Relaxed structures: Sc3Zn4Si2

In Sc3Zn4Si2, a fraction x of the Si atoms was replaced by Sn. Every composition used one cell of 9 atoms with 2 of these sites, and the atoms and the lattice relaxed.

Sc3Zn4Si2 (P-62m), relaxed in PBEsol (our DFT code):
{"group": "P-62m", "cell": {"a": 6.416, "c": 4.049}, "sites": [["Sc", "3f", 0, 0.5681, 0], ["Si", "2d", "1/3", "2/3", 0.5], ["Zn", "1a", 0, 0, 0], ["Zn", "3g", 0, 0.2427, 0.5]]}

Sc3Zn4Si2 (P-62m), relaxed in HSE06 (our DFT code):
{"group": "P-62m", "cell": {"a": 6.496, "c": 4.11}, "sites": [["Sc", "3f", 0, 0.5653, 0], ["Si", "2d", "1/3", "2/3", 0.5], ["Zn", "1a", 0, 0, 0], ["Zn", "3g", 0, 0.2432, 0.5]]}

Sc3Zn4Si2 (P-62m), relaxed in WC (SIESTA):
{"group": "P-62m", "cell": {"a": 6.413, "c": 4.027}, "sites": [["Sc", "3f", 0, 0.5689, 0], ["Si", "2d", "1/3", "2/3", 0.5], ["Zn", "1a", 0, 0, 0], ["Zn", "3g", 0, 0.2393, 0.5]]}

Sc3Zn4SnSi (P-6), relaxed in PBEsol (our DFT code):
{"group": "P-6", "cell": {"a": 6.58, "c": 4.138}, "sites": [["Sc", "3j", 0.0154, 0.5781, 0], ["Si", "1d", "1/3", "2/3", 0.5], ["Sn", "1f", "2/3", "1/3", 0.5], ["Zn", "1a", 0, 0, 0], ["Zn", "3k", 0.021, 0.2448, 0.5]]}

Sc3Zn4SnSi (P-6), relaxed in rMS-RPBEl (VASP):
{"group": "P-6", "cell": {"a": 6.679, "c": 4.179}, "sites": [["Sc", "3j", 0.0148, 0.5793, 0], ["Si", "1d", "1/3", "2/3", 0.5], ["Sn", "1f", "2/3", "1/3", 0.5], ["Zn", "1a", 0, 0, 0], ["Zn", "3k", 0.0187, 0.2442, 0.5]]}

Sc3Zn4SnSi (P-6), relaxed in HSE06 (our DFT code):
{"group": "P-6", "cell": {"a": 6.661, "c": 4.206}, "sites": [["Sc", "3j", 0.0153, 0.5743, 0], ["Si", "1d", "1/3", "2/3", 0.5], ["Sn", "1f", "2/3", "1/3", 0.5], ["Zn", "1a", 0, 0, 0], ["Zn", "3k", 0.0205, 0.2454, 0.5]]}

Sc3Zn4SnSi (P-6), relaxed in WC (SIESTA):
{"group": "P-6", "cell": {"a": 6.579, "c": 4.114}, "sites": [["Sc", "3j", 0.0153, 0.58, 0], ["Si", "1d", "1/3", "2/3", 0.5], ["Sn", "1f", "2/3", "1/3", 0.5], ["Zn", "1a", 0, 0, 0], ["Zn", "3k", 0.0203, 0.2417, 0.5]]}

Sc3Zn4Sn2 (P-62m), relaxed in PBEsol (our DFT code):
{"group": "P-62m", "cell": {"a": 6.752, "c": 4.216}, "sites": [["Sc", "3f", 0, 0.5809, 0], ["Sn", "2d", "1/3", "2/3", 0.5], ["Zn", "1a", 0, 0, 0], ["Zn", "3g", 0, 0.2264, 0.5]]}

Sc3Zn4Sn2 (P-62m), relaxed in rMS-RPBEl (VASP):
{"group": "P-62m", "cell": {"a": 6.869, "c": 4.238}, "sites": [["Sc", "3f", 0, 0.5835, 0], ["Sn", "2d", "1/3", "2/3", 0.5], ["Zn", "1a", 0, 0, 0], ["Zn", "3g", 0, 0.2268, 0.5]]}

Sc3Zn4Sn2 (P-62m), relaxed in HSE06 (our DFT code):
{"group": "P-62m", "cell": {"a": 6.817, "c": 4.308}, "sites": [["Sc", "3f", 0, 0.5743, 0], ["Sn", "2d", "1/3", "2/3", 0.5], ["Zn", "1a", 0, 0, 0], ["Zn", "3g", 0, 0.2274, 0.5]]}
